Relaxed surfaces of LiIrZn3Pd3 (R-3m)

Miller indices refer to the conventional cell with roughly a = 8.5 Å, c = 5.2 Å. A slab's termination, or an adsorbate's site, needn't be the most stable one. Unless it was free, the lattice is the bulk crystal's, which may come from another functional.

A (10-11) slab (3 Ir, 3 Li, 9 Pd and 9 Zn atoms), relaxed in r2SCAN with the first 8 atoms held:
24
Lattice="5.1832 0 0 -1.7113 4.8925 0 0 0 24.9621" pbc="T T F"
Ir 0.88 1.24 11.417
Zn 3.472 1.24 11.417
Zn 0.025 3.687 11.417
Pd 2.616 3.687 11.417
Zn 0.025 0.035 13.545
Pd 2.616 0.035 13.545
Pd -0.831 2.481 13.545
Li 1.761 2.481 13.545
Zn 3.463 1.196 7.078
Zn -0.014 3.664 7.078
Pd 0.856 1.206 7.204
Ir 2.582 3.638 7.306
Li 0.013 0.018 9.307
Zn 1.719 2.422 9.318
Pd 4.324 2.449 9.273
Pd 0.884 4.89 9.273
Zn 3.482 1.292 15.643
Zn 0.07 3.713 15.643
Pd 0.888 1.251 15.709
Ir 2.659 3.747 15.7
Pd 2.648 0.073 17.704
Pd -0.806 2.523 17.704
Zn 1.792 2.525 17.792
Li 0.037 0.051 18.018

A (11-20) slab (3 Ir, 3 Li, 9 Pd and 9 Zn atoms), relaxed in r2SCAN with the first 8 atoms held:
24
Lattice="5.1832 0 0 1.7605 4.927 0 0 0 24.8876" pbc="T T F"
Zn 1.736 1.232 11.387
Pd 4.328 1.232 11.387
Pd 2.616 3.695 11.387
Zn 5.208 3.695 11.387
Zn 0 0 13.501
Ir 2.592 0 13.501
Pd 0.88 2.464 13.501
Li 3.472 2.464 13.501
Zn 1.713 1.23 7.159
Pd 4.321 1.226 7.226
Pd 2.623 3.701 7.226
Zn 5.23 3.697 7.159
Li 0 0 9.294
Pd 2.592 0 9.271
Ir 0.88 2.464 9.27
Zn 3.472 2.464 9.293
Zn 1.76 1.215 15.584
Zn 5.183 3.712 15.584
Pd 4.338 1.221 15.657
Pd 2.605 3.706 15.657
Ir 0.88 2.464 17.563
Pd 2.592 0 17.677
Zn 3.472 2.464 17.833
Li 0 0 18.077

A (01-12) slab (5 Ir, 5 Li, 15 Pd and 15 Zn atoms), relaxed in r2SCAN:
40
Lattice="5.1832 0 0 0 8.4541 0 0 0 26.6376" pbc="T T F"
Zn 3.51 2.211 7.227
Pd 0.92 2.217 7.347
Li 0.021 8.306 8.189
Zn 5.157 4.335 8.346
Pd 2.615 0.093 8.45
Ir 2.594 4.181 8.544
Zn 1.673 6.354 9.472
Pd 4.384 2.09 9.623
Pd 4.248 6.323 9.605
Zn 1.767 2.1 9.729
Ir 0.854 8.387 10.81
Li 3.479 4.205 10.902
Pd 0.871 4.257 10.855
Zn 3.462 8.443 10.859
Zn 0.053 2.087 12.055
Pd 2.645 2.094 12.127
Pd 2.577 6.339 12.07
Zn 5.17 6.323 12.093
Zn 1.761 4.226 13.319
Ir 4.352 4.197 13.319
Li 1.761 8.433 13.319
Pd 4.352 8.444 13.319
Pd 0.876 2.094 14.51
Zn 3.534 6.323 14.544
Zn 3.468 2.087 14.582
Pd 0.944 6.339 14.567
Li 0.042 4.205 15.736
Pd 2.65 4.257 15.783
Zn 0.059 8.443 15.778
Ir 2.667 8.387 15.828
Zn 1.754 2.1 16.909
Pd 4.321 2.09 17.014
Pd 4.456 6.323 17.033
Zn 1.848 6.354 17.166
Ir 0.927 4.181 18.093
Pd 0.906 0.093 18.187
Zn 3.547 4.335 18.291
Li 3.5 8.306 18.449
Pd 2.601 2.217 19.29
Zn 0.011 2.211 19.411

A (11-23) slab (7 Ir, 7 Li, 21 Pd and 21 Zn atoms), relaxed in r2SCAN with the first 24 atoms held:
56
Lattice="5.1832 0 0 1.7113 12.9182 0 0 0 24.7993" pbc="T T F"
Ir 2.592 4.149 10.384
Zn 5.183 4.149 10.384
Zn 3.447 10.609 10.384
Pd 6.039 10.609 10.384
Zn 1.736 1.84 11.191
Pd 4.328 1.84 11.191
Pd 2.592 8.299 11.191
Li 5.183 8.299 11.191
Zn 1.736 5.989 11.997
Pd 4.328 5.989 11.997
Ir 2.592 12.448 11.997
Zn 5.183 12.448 11.997
Pd 0.88 3.68 12.803
Li 3.472 3.68 12.803
Zn 1.736 10.139 12.803
Pd 4.328 10.139 12.803
Pd 2.616 1.37 13.609
Zn 5.208 1.37 13.609
Zn 3.472 7.829 13.609
Ir 6.063 7.829 13.609
Pd 2.616 5.519 14.415
Zn 5.208 5.519 14.415
Li 3.472 11.979 14.415
Pd 6.063 11.979 14.415
Zn 1.773 0.483 7.186
Zn 5.221 7.025 7.227
Pd 2.643 6.975 7.313
Ir 4.328 0.415 7.414
Li 1.754 4.515 7.771
Zn 5.17 11.028 7.903
Pd 4.343 4.696 8.044
Pd 2.6 11.123 8.003
Zn 3.415 2.366 8.708
Zn 1.635 8.84 8.683
Pd 0.833 2.297 8.757
Ir 4.258 8.812 8.765
Pd 2.628 0.008 9.616
Pd 0.908 6.461 9.566
Zn 3.488 6.476 9.627
Li 1.759 12.902 9.65
Zn 1.729 3.196 15.154
Zn 5.178 9.641 15.167
Pd 2.578 9.659 15.212
Ir 4.339 3.164 15.266
Zn 3.552 0.844 16.132
Pd 0.953 0.866 16.058
Li 1.754 7.347 16.1
Pd 4.347 7.355 16.078
Ir 4.339 11.471 16.702
Pd 0.862 4.987 16.771
Zn 3.494 5.081 16.841
Zn 1.777 11.582 16.908
Pd 2.589 2.81 17.441
Pd 6.02 9.32 17.52
Zn 3.438 9.264 17.601
Li 5.146 2.635 17.762
